Relaxed crystal structures

FrH (Fm-3m), relaxed in r2SCAN:
{"group": "Fm-3m", "cell": {"a": 6.504}, "sites": [["Fr", "4a", 0, 0, 0], ["H", "4b", 0.5, 0.5, 0.5]]}

FrH (P63/mmc), relaxed in r2SCAN:
{"group": "P6_3/mmc", "cell": {"a": 5.435, "c": 6.495}, "sites": [["Fr", "2c", "1/3", "2/3", 0.25], ["H", "2d", "1/3", "2/3", 0.75]]}
